Relaxed structures: Pm-3m TiTc(110) on F-43m InAs(110)

6 cells of TiTc(110) on 3 of InAs(110), with [1-1-2] along [1-1-2]; the film is strained by −1.4% and −1.4% in the plane and +1.8% along its normal. The learned potential PET-MAD placed the film on the substrate, for up to three pairs of terminations. DFT then relaxed up to 6 Å on each side of the interface, with the rest of the substrate held and the rest of the film rigid, and the same atoms of each slab alone.

The interface (33 As, 33 In, 36 Tc and 36 Ti atoms), relaxed in r2SCAN+rVV10:
138
Lattice="4.3047 6.0877 0 -8.6093 6.0877 0 0 0 50.4" pbc="T T F"
As -2.147 1.722 7.683
As -6.452 7.81 7.683
As -2.147 7.81 7.683
In 0.003 0.433 8.416
In -4.302 6.521 8.416
In 0.003 6.521 8.416
In -2.143 3.034 9.995
In -6.447 9.122 9.995
In -2.143 9.122 9.995
As -4.296 4.554 10.117
As 0.009 4.554 10.117
As -4.296 10.642 10.117
As -2.148 1.553 12.21
As -6.453 7.641 12.21
As -2.148 7.641 12.21
In 0.003 0.021 12.269
In -4.301 6.109 12.269
In 0.003 6.109 12.269
In -2.152 3.044 14.387
In 2.152 3.044 14.387
As -4.305 4.566 14.387
As 0 4.566 14.387
In -2.152 9.132 14.387
As -4.305 10.653 14.387
In 0 0 16.539
As -2.152 1.522 16.539
In -4.305 6.088 16.539
In 0 6.088 16.539
As -6.457 7.61 16.539
As -2.152 7.61 16.539
In -2.152 3.044 18.691
In 2.152 3.044 18.691
As -4.305 4.566 18.691
As 0 4.566 18.691
In -2.152 9.132 18.691
As -4.305 10.653 18.691
In 0 0 20.843
As -2.152 1.522 20.843
In -4.305 6.088 20.843
In 0 6.088 20.843
As -6.457 7.61 20.843
As -2.152 7.61 20.843
In -2.152 3.044 22.996
In 2.152 3.044 22.996
As -4.305 4.566 22.996
As 0 4.566 22.996
In -2.152 9.132 22.996
As -4.305 10.653 22.996
In -4.293 6.133 25.08
In 0.037 6.145 25.081
As -6.462 7.594 25.134
As -2.129 1.572 25.221
As -2.125 7.617 25.151
In -4.308 12.164 25.155
As 0.015 4.538 27.146
As -4.374 4.684 27.238
As -4.255 10.551 27.243
In -6.455 9.072 27.307
In -2.232 3.158 27.382
In -2.081 9.029 27.388
In 0.564 5.528 29.458
In -4.577 6.036 29.464
In -3.682 11.607 29.546
As -1.922 7.6 29.695
As -2.807 2.195 29.815
As -6.915 8.135 29.772
Tc 1.076 3.898 31.64
Tc -0.336 7.999 31.569
Tc -6.13 5.932 31.656
Tc -3.221 6.954 31.696
Ti -2.505 9.543 31.7
Ti 0.286 1.342 31.837
Tc -1.672 2.962 31.794
Ti -3.93 4.366 31.831
Ti 1.824 6.465 31.806
Ti -5.311 8.461 31.81
Ti -1.092 5.478 31.861
Tc -4.803 10.954 31.856
Tc -5.374 3.894 33.885
Tc -2.513 4.928 33.949
Tc 0.359 5.96 33.914
Tc -6.811 7.97 33.91
Tc -1.077 0.873 33.981
Ti -3.216 2.388 33.996
Ti -0.33 3.418 34.026
Ti 2.512 4.401 34.004
Ti -7.523 5.425 33.956
Ti -4.671 6.439 33.962
Ti -1.802 7.478 33.962
Tc -3.922 8.969 33.95
Ti 0.377 1.364 36.185
Tc -1.785 2.905 36.184
Tc 1.086 3.911 36.165
Ti -3.944 4.418 36.172
Ti -1.073 5.453 36.169
Tc -6.087 5.938 36.151
Ti 1.799 6.452 36.181
Tc -3.226 6.952 36.169
Tc -0.358 7.974 36.161
Ti -5.369 8.467 36.179
Ti -2.502 9.491 36.165
Tc -4.647 11.008 36.176
Tc -1.066 0.869 38.379
Ti -3.22 2.391 38.373
Ti -0.35 3.405 38.373
Tc -5.371 3.913 38.379
Ti 2.52 4.42 38.373
Tc -2.501 4.928 38.379
Ti -7.524 5.435 38.373
Tc 0.369 5.943 38.379
Ti -4.654 6.449 38.373
Ti -1.785 7.464 38.373
Tc -6.806 7.972 38.379
Tc -3.936 8.986 38.379
Ti 0.371 1.378 40.561
Tc -1.781 2.9 40.588
Tc 1.088 3.914 40.588
Ti -3.933 4.422 40.561
Ti -1.063 5.437 40.561
Tc -6.086 5.944 40.588
Ti 1.806 6.451 40.561
Tc -3.216 6.958 40.588
Tc -0.347 7.973 40.588
Ti -5.368 8.48 40.561
Ti -2.498 9.495 40.561
Tc -4.651 11.017 40.588
Ti -3.217 2.386 42.695
Ti -0.347 3.4 42.695
Ti 2.523 4.415 42.695
Ti -7.521 5.43 42.695
Ti -4.652 6.444 42.695
Ti -1.782 7.459 42.695
Tc -1.064 0.868 42.755
Tc -5.369 3.912 42.755
Tc -2.499 4.926 42.755
Tc 0.371 5.941 42.755
Tc -6.804 7.97 42.755
Tc -3.934 8.985 42.755

The strained slab of Pm-3m TiTc(110) alone (36 Tc and 36 Ti atoms), relaxed in r2SCAN+rVV10:
72
Lattice="4.3047 6.0877 0 -8.6093 6.0877 0 0 0 24" pbc="T T F"
Tc -1.786 2.895 6.481
Tc 1.084 3.91 6.481
Tc -6.09 5.939 6.481
Tc -3.221 6.954 6.481
Tc -0.351 7.968 6.481
Tc -4.655 11.012 6.481
Ti 0.367 1.372 6.567
Ti -3.938 4.416 6.567
Ti -1.068 5.43 6.567
Ti 1.802 6.445 6.567
Ti -5.373 8.474 6.567
Ti -2.503 9.489 6.567
Tc -1.068 0.864 8.671
Ti -3.22 2.386 8.704
Ti -0.351 3.401 8.704
Tc -5.373 3.908 8.671
Ti 2.519 4.416 8.704
Tc -2.503 4.923 8.671
Ti -7.525 5.43 8.704
Tc 0.367 5.937 8.671
Ti -4.655 6.445 8.704
Ti -1.785 7.46 8.704
Tc -6.808 7.967 8.671
Tc -3.938 8.981 8.671
Ti 0.366 1.372 10.915
Tc -1.786 2.894 10.888
Tc 1.084 3.909 10.888
Ti -3.938 4.416 10.915
Ti -1.068 5.431 10.915
Tc -6.091 5.938 10.888
Ti 1.801 6.445 10.915
Tc -3.221 6.953 10.888
Tc -0.351 7.967 10.888
Ti -5.373 8.475 10.915
Ti -2.503 9.489 10.915
Tc -4.656 11.011 10.888
Tc -1.068 0.865 13.105
Ti -3.222 2.387 13.1
Ti -0.352 3.401 13.1
Tc -5.373 3.909 13.105
Ti 2.518 4.416 13.1
Tc -2.503 4.924 13.105
Ti -7.526 5.431 13.1
Tc 0.367 5.939 13.105
Ti -4.657 6.445 13.1
Ti -1.787 7.46 13.1
Tc -6.808 7.968 13.105
Tc -3.938 8.982 13.105
Ti 0.369 1.374 15.288
Tc -1.784 2.896 15.314
Tc 1.086 3.91 15.314
Ti -3.935 4.418 15.288
Ti -1.066 5.433 15.288
Tc -6.088 5.94 15.314
Ti 1.804 6.447 15.288
Tc -3.219 6.954 15.314
Tc -0.349 7.969 15.314
Ti -5.37 8.476 15.288
Ti -2.501 9.491 15.288
Tc -4.654 11.013 15.314
Ti -3.219 2.382 17.422
Ti -0.349 3.396 17.422
Ti 2.521 4.411 17.422
Ti -7.524 5.426 17.422
Ti -4.654 6.44 17.422
Ti -1.784 7.455 17.422
Tc -1.066 0.864 17.482
Tc -5.371 3.908 17.482
Tc -2.501 4.922 17.482
Tc 0.368 5.937 17.482
Tc -6.806 7.966 17.482
Tc -3.936 8.981 17.482
